Relaxed point defects in ZrAl (Pbam)

Each is one defect in a periodic cell, named by the atoms that it adds and removes. Nearby atoms may have rearranged, and its site needn't be the most stable one. Unless it was free, the lattice is the bulk crystal's, which may come from another functional.

One Zr vacancy (Al24Zr23), relaxed in r2SCAN:
47
Lattice="5.1913 0 8.7668 0 0 17.5336 -10.3826 -10.1695 -8.7668" pbc="T T T"
Al -6.993 -9.132 -1.503
Al -4.34 -6.093 -1.467
Zr -3.402 -3.639 0
Zr -0.812 -1.36 0
Al -6.993 -9.132 1.503
Al -4.34 -6.093 1.467
Zr -4.387 -8.725 2.688
Zr -1.801 -6.528 2.919
Zr -3.39 -3.604 2.918
Zr -0.79 -1.435 2.927
Al -4.356 -6.115 4.342
Al -6.96 -9.14 4.385
Al -0.817 -4.061 4.387
Al 1.751 -1.001 4.357
Zr -4.406 -8.703 5.759
Zr -3.381 -3.65 5.834
Zr -1.778 -6.542 5.859
Zr -0.839 -1.449 5.86
Al -6.928 -9.151 7.315
Al -4.356 -6.123 7.315
Al -0.822 -4.078 7.304
Al 1.751 -1.007 7.278
Zr -4.369 -8.739 8.767
Zr -1.722 -6.6 8.767
Zr -3.377 -3.62 8.767
Zr -0.785 -1.489 8.767
Al -6.928 -9.151 10.218
Al -4.356 -6.123 10.219
Al -0.822 -4.078 10.229
Al 1.751 -1.007 10.255
Zr -1.778 -6.542 11.675
Zr -3.381 -3.65 11.7
Zr -0.839 -1.449 11.674
Zr -4.406 -8.703 11.775
Al -6.96 -9.14 13.148
Al -0.817 -4.061 13.146
Al -4.356 -6.115 13.191
Al 1.751 -1.001 13.176
Zr -1.801 -6.528 14.615
Zr -3.39 -3.604 14.616
Zr -0.79 -1.435 14.607
Zr -4.387 -8.725 14.845
Al -0.814 -4.042 16.088
Al 1.756 -1.027 16.096
Zr -1.807 -6.55 17.534
Al -0.814 -4.042 18.979
Al 1.756 -1.027 18.971

One Al vacancy (Al23Zr24, net moment 0.1 μB), relaxed in r2SCAN:
47
Lattice="5.1913 0 8.7668 0 0 17.5336 -10.3826 -10.1695 -8.7668" pbc="T T T"
Al -6.958 -9.152 -1.451
Al -4.355 -6.102 -1.541
Zr -3.448 -3.711 -0.015
Zr -0.809 -1.454 0.001
Al -6.925 -9.122 1.461
Zr -4.376 -8.7 2.936
Zr -1.763 -6.559 2.938
Zr -3.448 -3.711 2.938
Zr -0.809 -1.454 2.921
Al -6.958 -9.152 4.373
Al -0.841 -4.069 4.383
Al 1.758 -1.006 4.376
Al -4.355 -6.102 4.463
Zr -1.805 -6.547 5.844
Zr -4.402 -8.717 5.854
Zr -3.39 -3.603 5.86
Zr -0.797 -1.453 5.852
Al -6.956 -9.156 7.296
Al -4.346 -6.102 7.311
Al -0.839 -4.06 7.294
Al 1.766 -1.035 7.321
Zr -4.377 -8.718 8.771
Zr -1.718 -6.507 8.761
Zr -3.418 -3.62 8.774
Zr -0.817 -1.447 8.767
Al -6.97 -9.124 10.228
Al -4.329 -6.112 10.228
Al -0.83 -4.063 10.228
Al 1.77 -1.044 10.228
Zr -4.377 -8.718 11.685
Zr -1.718 -6.507 11.695
Zr -3.418 -3.62 11.682
Zr -0.817 -1.447 11.689
Al -4.346 -6.102 13.145
Al 1.766 -1.035 13.135
Al -6.956 -9.156 13.16
Al -0.839 -4.06 13.162
Zr -4.402 -8.717 14.602
Zr -1.805 -6.547 14.612
Zr -3.39 -3.603 14.596
Zr -0.797 -1.453 14.603
Al -0.841 -4.069 16.073
Al 1.758 -1.006 16.08
Zr -4.376 -8.7 17.52
Zr -1.763 -6.559 17.518
Al -0.884 -4.086 18.995
Al 1.751 -1 18.995
